Relaxed surfaces of NaRh6B4 (P6/mmm)

Miller indices refer to the conventional cell with roughly a = 5.6 Å, c = 5.6 Å. A slab's termination, or an adsorbate's site, needn't be the most stable one. Unless it was free, the lattice is the bulk crystal's, which may come from another functional.

A (10-10) slab (8 B, 2 Na and 12 Rh atoms), relaxed in RPBE with the first 11 atoms held:
22
Lattice="5.6113 0 0 0 5.6815 0 0 0 23.0206" pbc="T T F"
Rh 1.417 2.841 6.243
Rh 4.194 2.841 6.243
Na 0 0 6.311
B 0 2.841 7.74
B 2.806 2.841 7.77
Rh 1.408 1.42 8.62
Rh 4.203 1.42 8.62
Rh 1.408 4.261 8.62
Rh 4.203 4.261 8.62
B 0 0 9.44
B 2.806 0 9.44
Rh 1.408 0 11.054
Rh 4.203 0 11.054
Na 0 2.841 11.063
B 0 0 12.688
B 2.806 0 12.676
B 2.806 2.841 13.137
Rh 1.403 1.407 13.555
Rh 4.209 1.407 13.555
Rh 1.403 4.275 13.555
Rh 4.209 4.275 13.555
B 0 2.841 14.007

A (10-10) slab with C added as an adsorbate (8 B, 1 C, 2 Na and 12 Rh atoms), relaxed in RPBE with the first 11 atoms held:
23
Lattice="5.6113 0 0 0 5.6815 0 0 0 23.0206" pbc="T T F"
B 0 2.841 6.506
Rh 1.404 1.405 6.94
Rh 4.208 1.405 6.94
Rh 1.404 4.276 6.94
Rh 4.208 4.276 6.94
B 2.806 2.841 7.352
B 0 0 7.815
B 2.806 0 7.831
Rh 1.408 0 9.44
Rh 4.203 0 9.44
Na 0 2.841 9.44
B 0 0.013 11.027
B 2.806 5.673 11.069
Rh 1.4 1.367 11.942
Rh 4.211 1.367 11.942
Rh 1.394 4.273 11.908
Rh 4.217 4.273 11.908
B 2.805 2.83 12.346
B 0 2.838 12.681
Rh 1.417 2.843 14.303
Rh 4.194 2.844 14.303
Na 5.611 5.662 14.463
C 0 2.585 15.422

A (10-10) slab with C added as an adsorbate (8 B, 1 C, 2 Na and 12 Rh atoms), relaxed in RPBE with the first 11 atoms held:
23
Lattice="5.6113 0 0 0 5.6815 0 0 0 23.0206" pbc="T T F"
Rh 1.417 2.841 6.243
Rh 4.194 2.841 6.243
Na 0 0 6.311
B 0 2.841 7.74
B 2.806 2.841 7.77
Rh 1.408 1.42 8.62
Rh 4.203 1.42 8.62
Rh 1.408 4.261 8.62
Rh 4.203 4.261 8.62
B 0 0 9.44
B 2.806 0 9.44
Na 0 2.887 11.021
Rh 1.401 5.679 11.07
Rh 4.21 5.679 11.07
B 2.806 4.26 11.687
B 0 0.236 12.737
B 2.806 2.902 12.659
Rh 1.432 1.584 13.603
Rh 4.18 1.584 13.603
Rh 1.416 4.479 13.592
Rh 4.196 4.479 13.592
C 2.806 0.201 14.185
B 0 3.03 14.191

A (10-10) slab (8 B, 2 Na and 12 Rh atoms), relaxed in RPBE with the first 11 atoms held:
22
Lattice="5.6113 0 0 0 5.6815 0 0 0 23.0206" pbc="T T F"
Rh 1.417 2.841 6.243
Rh 4.194 2.841 6.243
Na 0 0 6.311
B 0 2.841 7.74
B 2.806 2.841 7.77
Rh 1.408 1.42 8.62
Rh 4.203 1.42 8.62
Rh 1.408 4.261 8.62
Rh 4.203 4.261 8.62
B 0 0 9.44
B 2.806 0 9.44
Na 0 2.855 11.022
Rh 1.397 0.013 11.072
Rh 4.214 0.013 11.072
B 2.806 4.548 12.034
B 0 0.027 12.714
B 2.806 2.719 13.113
Rh 1.389 4.213 13.487
Rh 4.222 4.213 13.487
Rh 1.426 1.322 13.623
Rh 4.185 1.322 13.623
B 0 2.695 13.87
